Relaxed structures from a DFT study of gaseous SnMe3(CH2Ph); name: (benzyl)trimethyltin

They can include metastable forms and fragments. An ion may have rearranged or come apart. Learned potentials proposed many of the starting structures.

The neutral form of SnMe3(CH2Ph) (10 C, 16 H and 1 Sn atoms, singlet), relaxed in ωB97X-D3(BJ):
27
pbc="F F F"
Sn 0.751 -0.783 1.288
C -1.26 -1.268 1.807
H -1.335 -2.315 2.137
H -1.915 -1.129 0.935
H -1.62 -0.621 2.621
C 2.025 -0.919 2.997
H 1.683 -0.24 3.791
H 3.059 -0.65 2.732
H 2.027 -1.945 3.396
C 1.438 -2.068 -0.268
H 1.387 -3.121 0.045
H 0.813 -1.938 -1.164
H 2.48 -1.835 -0.535
C -1.509 1.566 -0.547
C -2.356 1.561 -1.656
C -1.851 1.284 -2.928
C -0.489 1.013 -3.076
C 0.355 1.019 -1.965
C -0.138 1.297 -0.68
C 0.758 1.232 0.522
H -1.917 1.784 0.446
H -3.421 1.778 -1.525
H -2.514 1.281 -3.798
H -0.079 0.797 -4.067
H 1.421 0.804 -2.094
H 0.414 1.91 1.317
H 1.793 1.506 0.268

The cation of SnMe3(CH2Ph) (10 C, 16 H and 1 Sn atoms, charge +1, doublet), relaxed in ωB97X-D3(BJ):
27
pbc="F F F"
Sn 0.351 -1.187 1.187
C 1.774 -2.701 1.572
H 2.783 -2.272 1.645
H 1.753 -3.461 0.779
H 1.527 -3.184 2.529
C 0.474 0.55 2.38
H -0.23 1.315 2.025
H 0.215 0.287 3.417
H 1.495 0.957 2.372
C -1.59 -1.825 0.657
H -1.551 -2.544 -0.174
H -2.217 -0.969 0.374
H -2.049 -2.326 1.524
C 0.629 1.905 -0.794
C -0.256 2.918 -1.102
C -1.425 2.632 -1.835
C -1.701 1.319 -2.267
C -0.824 0.297 -1.966
C 0.375 0.56 -1.223
C 1.27 -0.489 -0.893
H 1.543 2.118 -0.232
H -0.05 3.943 -0.784
H -2.123 3.438 -2.076
H -2.605 1.116 -2.845
H -1.026 -0.724 -2.302
H 1.181 -1.443 -1.428
H 2.276 -0.23 -0.541

The anion of SnMe3(CH2Ph) (10 C, 16 H and 1 Sn atoms, charge -1, doublet), relaxed in ωB97X-D3(BJ):
27
pbc="F F F"
Sn 1.056 -0.448 1.552
C -1.023 -0.453 2.24
H -1.217 -1.355 2.845
H -1.71 -0.458 1.377
H -1.253 0.432 2.857
C 1.792 -2.06 2.963
H 1.791 -1.692 4.003
H 2.817 -2.369 2.695
H 1.115 -2.931 2.881
C 0.88 -1.72 -0.213
H 0.724 -2.763 0.113
H 0.024 -1.409 -0.833
H 1.783 -1.688 -0.844
C -1.393 1.522 -0.747
C -2.156 1.248 -1.878
C -1.547 0.946 -3.105
C -0.146 0.926 -3.162
C 0.619 1.198 -2.033
C 0.026 1.501 -0.778
C 0.829 1.687 0.419
H -1.892 1.75 0.2
H -3.25 1.27 -1.805
H -2.149 0.727 -3.992
H 0.356 0.69 -4.107
H 1.712 1.163 -2.098
H 0.352 2.279 1.211
H 1.861 2.009 0.236

The neutral form of SnMe2(CH2Ph) (9 C, 13 H and 1 Sn atoms, doublet), relaxed in ωB97X-D3(BJ):
23
pbc="F F F"
Sn 1.322 0.628 1.895
C 2.784 -0.171 0.532
H 3.104 -1.178 0.837
H 3.667 0.482 0.484
H 2.33 -0.231 -0.47
C 0.687 2.529 1.113
H 1.529 3.235 1.078
H -0.114 2.965 1.728
H 0.306 2.377 0.09
C -1.755 0.212 -0.154
C -2.111 0.22 -1.503
C -1.561 -0.716 -2.383
C -0.654 -1.66 -1.896
C -0.3 -1.666 -0.547
C -0.845 -0.732 0.351
C -0.411 -0.695 1.785
H -2.191 0.951 0.526
H -2.826 0.962 -1.87
H -1.839 -0.711 -3.44
H -0.22 -2.401 -2.573
H 0.412 -2.41 -0.176
H -0.117 -1.689 2.151
H -1.197 -0.298 2.442

The cation of SnMe2(CH2Ph) (9 C, 13 H and 1 Sn atoms, charge +1, singlet), relaxed in ωB97X-D3(BJ):
23
pbc="F F F"
Sn -0.314 -0.074 -1.613
C -2.248 -0.811 -1.987
H -3.002 -0.055 -1.732
H -2.328 -1.058 -3.057
H -2.413 -1.726 -1.401
C 1.37 -1.324 -1.704
H 1.311 -1.971 -2.59
H 1.379 -1.953 -0.802
H 2.287 -0.722 -1.736
C 1.443 1.024 1.014
C 1.614 0.233 2.144
C 0.52 -0.42 2.733
C -0.752 -0.264 2.194
C -0.938 0.541 1.059
C 0.159 1.207 0.459
C -0.031 1.886 -0.88
H 2.303 1.523 0.557
H 2.612 0.119 2.576
H 0.668 -1.041 3.62
H -1.613 -0.751 2.659
H -1.952 0.714 0.679
H 0.856 2.417 -1.241
H -0.933 2.505 -0.953

The anion of SnMe2(CH2Ph) (9 C, 13 H and 1 Sn atoms, charge -1, singlet), relaxed in ωB97X-D3(BJ):
23
pbc="F F F"
Sn 1.535 0.61 2.146
C 2.664 -0.176 0.406
H 2.97 -1.226 0.56
H 3.583 0.422 0.268
H 2.069 -0.117 -0.521
C 0.762 2.373 1.045
H 1.567 3.123 0.945
H -0.075 2.854 1.583
H 0.415 2.098 0.034
C -1.714 0.264 -0.061
C -2.128 0.286 -1.392
C -1.637 -0.65 -2.309
C -0.719 -1.605 -1.861
C -0.306 -1.625 -0.529
C -0.791 -0.693 0.415
C -0.313 -0.684 1.811
H -2.098 1.012 0.639
H -2.843 1.049 -1.72
H -1.96 -0.631 -3.355
H -0.314 -2.345 -2.561
H 0.424 -2.372 -0.2
H -0.021 -1.689 2.153
H -1.07 -0.28 2.502
